Relaxed structures: CaAgRhH6

In CaAgRhH6, one Ca atom in 8 was replaced by Na or In. All runs used one cell of 72 atoms, in which the atoms and the lattice relaxed.

CaAgRhH6 (F-43m), relaxed in PBEsol:
{"group": "F-43m", "cell": {"a": 6.905}, "sites": [["Ag", "4b", 0, 0, 0.5], ["Ca", "4a", 0, 0, 0], ["H", "24g", 0.0099, 0.25, 0.75], ["Rh", "4d", 0.25, 0.25, 0.75]]}

CaAgRhH6 (F-43m), relaxed in r2SCAN+rVV10:
{"group": "F-43m", "cell": {"a": 6.969}, "sites": [["Ag", "4b", 0, 0, 0.5], ["Ca", "4a", 0, 0, 0], ["H", "24g", 0.0128, 0.25, 0.75], ["Rh", "4d", 0.25, 0.25, 0.75]]}

CaAgRhH6 (F-43m), relaxed in r2SCAN0:
{"group": "F-43m", "cell": {"a": 7.019}, "sites": [["Ag", "4b", 0, 0, 0.5], ["Ca", "4a", 0, 0, 0], ["H", "24g", 0.0162, 0.25, 0.75], ["Rh", "4d", 0.25, 0.25, 0.75]]}

CaAgRhH6 (F-43m), relaxed in HSE06:
{"group": "F-43m", "cell": {"a": 7.033}, "sites": [["Ag", "4b", 0, 0, 0.5], ["Ca", "4a", 0, 0, 0], ["H", "24g", 0.0156, 0.25, 0.75], ["Rh", "4d", 0.25, 0.25, 0.75]]}

Na substituting for Ca in CaAgRhH6 (F-43m), 1 in 8, spin-polarized, relaxed in r2SCAN:
{"group": "F-43m", "cell": {"a": 13.993}, "sites": [["Ag", "4c", 0.25, 0.25, 0.25], ["Ag", "4d", 0.25, 0.25, 0.75], ["Ag", "24f", 0, 0, 0.2419], ["Ca", "4b", 0, 0, 0.5], ["Ca", "24g", 0.0001, 0.25, 0.75], ["H", "48h", 0.0072, 0.1248, 0.6248], ["H", "48h", 0.008, 0.1251, 0.1251], ["H", "48h", 0.1247, 0.1247, 0.7432], ["H", "48h", 0.1248, 0.1248, 0.2442], ["Na", "4a", 0, 0, 0], ["Rh", "16e", 0.125, 0.125, 0.625], ["Rh", "16e", 0.126, 0.126, 0.126]]}

Na substituting for Ca in CaAgRhH6 (F-43m), 1 in 8, spin-polarized, relaxed in PBEsol:
{"group": "F-43m", "cell": {"a": 13.786}, "sites": [["Ag", "4c", 0.25, 0.25, 0.25], ["Ag", "4d", 0.25, 0.25, 0.75], ["Ag", "24f", 0, 0, 0.2439], ["Ca", "4b", 0, 0, 0.5], ["Ca", "24g", 0.0001, 0.25, 0.25], ["H", "48h", 0.005, 0.1248, 0.6248], ["H", "48h", 0.0058, 0.1248, 0.1248], ["H", "48h", 0.1244, 0.1244, 0.2463], ["H", "48h", 0.1247, 0.1247, 0.7453], ["Na", "4a", 0, 0, 0], ["Rh", "16e", 0.125, 0.125, 0.625], ["Rh", "16e", 0.1258, 0.1258, 0.1258]]}

Na substituting for Ca in CaAgRhH6 (F-43m), 1 in 8, spin-polarized, relaxed in r2SCAN+rVV10:
{"group": "F-43m", "cell": {"a": 13.906}, "sites": [["Ag", "4c", 0.25, 0.25, 0.25], ["Ag", "4d", 0.25, 0.25, 0.75], ["Ag", "24f", 0, 0, 0.2428], ["Ca", "4b", 0, 0, 0.5], ["Ca", "24g", 0, 0.25, 0.25], ["H", "48h", 0.0063, 0.1248, 0.6248], ["H", "48h", 0.0071, 0.1249, 0.1249], ["H", "48h", 0.1245, 0.1245, 0.2449], ["H", "48h", 0.1248, 0.1248, 0.7439], ["Na", "4a", 0, 0, 0], ["Rh", "16e", 0.1249, 0.1249, 0.6249], ["Rh", "16e", 0.1258, 0.1258, 0.1258]]}

In substituting for Ca in CaAgRhH6 (F-43m), 1 in 8, relaxed in r2SCAN:
72
Lattice="-0.0001 7.0463 7.0468 7.014 -0.0003 7.0469 7.0141 7.0466 -0.0004" pbc="T T T"
H 5.187 3.41 1.9
H 7.097 5.34 2.063
H 8.671 6.965 2.122
H 5.424 8.469 3.322
H 1.83 5.139 3.41
Ag 3.505 3.522 3.526
Ca 3.511 7.04 3.512
Ca 10.523 7.051 3.537
H 1.829 1.904 3.64
H 5.215 5.363 3.634
Ag 7.017 7.049 3.595
H 8.655 7.164 5.143
H 5.187 3.635 5.153
H 6.913 5.283 5.208
Rh 5.258 5.281 5.28
H 10.418 8.734 5.34
Rh 8.766 8.817 5.286
H 7.111 8.885 5.284
H 6.928 12.039 5.339
H 3.606 5.332 5.363
H 5.261 6.934 5.38
H 8.805 10.462 5.374
H 10.684 5.566 5.482
H 8.601 3.318 5.624
H 3.341 8.61 5.57
H 5.37 5.143 6.933
H 8.76 8.713 6.939
Ca 3.5 3.535 7.047
Ag 7.009 3.591 7.045
Ag 3.613 7.045 7.05
Ca 7.011 7.046 7.049
Ag 10.412 7.045 7.047
In 14.025 7.046 7.044
H 5.354 11.97 6.966
H 5.353 2.12 7.129
Ag 7.007 10.501 7.053
Ca 3.502 10.556 7.051
H 8.763 5.382 7.158
H 5.373 8.949 7.166
H 8.583 12.616 7.171
H 3.338 5.484 8.523
H 12.453 7.164 8.524
H 8.602 10.771 8.476
H 10.686 8.519 8.611
H 8.807 3.63 8.721
H 5.261 7.157 8.719
H 3.606 8.759 8.733
Rh 12.328 8.784 8.734
H 6.928 2.055 8.754
H 7.112 5.206 8.813
Rh 8.768 5.274 8.811
H 10.419 5.357 8.758
Rh 5.258 8.81 8.82
Rh 8.71 12.406 8.79
H 6.913 8.807 8.894
H 8.657 6.927 8.955
H 11.978 10.389 9.117
H 9.062 12.025 10.395
Ag 7.018 7.041 10.5
H 5.211 8.729 10.465
Ca 7.025 10.568 10.574
Ag 10.519 10.57 10.571
Ca 14.015 10.568 10.571
H 9.061 9.113 10.749
H 5.422 5.621 10.773
H 8.676 7.124 11.975
H 7.098 8.747 12.037
H 11.98 10.747 12.024
Rh 8.713 8.73 12.355
Rh 12.327 12.353 12.407
H 12.444 13.973 12.617
H 8.593 8.517 13.975

In substituting for Ca in CaAgRhH6 (F-43m), 1 in 8, relaxed in r2SCAN+rVV10:
72
Lattice="-0.0004 6.9884 6.9879 6.9627 0.0001 6.9873 6.963 6.9881 -0.0001" pbc="T T T"
In 0 0.002 0.003
H 5.167 3.394 1.853
H 7.029 5.295 1.987
H 8.628 6.929 2.06
H 5.363 8.456 3.319
H 1.793 5.139 3.397
Ag 3.479 3.493 3.496
Ca 10.451 6.994 3.518
H 1.79 1.846 3.594
H 5.196 5.299 3.582
Ag 6.963 7.004 3.558
H 5.165 3.592 5.14
H 8.622 7.089 5.147
Rh 5.22 5.243 5.231
H 6.877 5.243 5.184
Rh 8.701 8.746 5.245
H 7.044 8.795 5.247
H 3.566 5.283 5.287
H 5.223 6.897 5.302
H 10.355 8.689 5.284
H 8.727 10.395 5.298
H 6.894 11.991 5.293
H 10.579 5.448 5.407
H 3.348 8.579 5.44
H 8.565 3.319 5.517
H 12.284 6.889 5.48
H 5.298 5.144 6.888
H 1.655 8.495 6.894
H 8.698 8.677 6.899
H 5.3 11.914 6.931
H 5.289 2.057 7.046
Ca 3.469 3.516 6.982
Ag 6.959 3.557 6.971
Ag 3.571 6.988 6.99
Ca 6.96 6.988 6.99
Ag 10.352 6.987 6.988
Ag 6.958 10.419 7.006
Ca 3.472 10.46 6.998
H 8.697 5.299 7.079
H 1.643 5.478 7.087
H 5.296 8.831 7.092
H 3.345 5.4 8.532
H 12.271 7.084 8.492
H 8.563 10.656 8.463
H 10.576 8.533 8.58
H 6.893 1.984 8.675
H 8.726 3.58 8.677
H 7.045 5.182 8.733
Rh 8.701 5.229 8.733
H 10.355 5.286 8.692
H 5.223 7.077 8.678
H 3.566 8.693 8.696
Rh 5.22 8.732 8.749
Rh 12.228 8.717 8.662
Rh 8.656 12.3 8.72
H 8.623 6.886 8.832
H 6.877 8.731 8.795
H 11.951 10.34 8.988
H 8.934 11.976 10.345
Ag 6.964 6.97 10.421
H 5.199 8.673 10.399
Ca 10.452 6.98 10.46
Ca 6.968 10.481 10.484
Ag 10.442 10.482 10.484
Ca 13.916 10.481 10.481
H 8.929 8.985 10.622
H 5.357 5.515 10.658
H 8.629 7.046 11.921
H 7.03 8.681 11.999
H 11.949 10.621 11.976
Rh 8.658 8.663 12.248
Rh 12.23 12.245 12.301
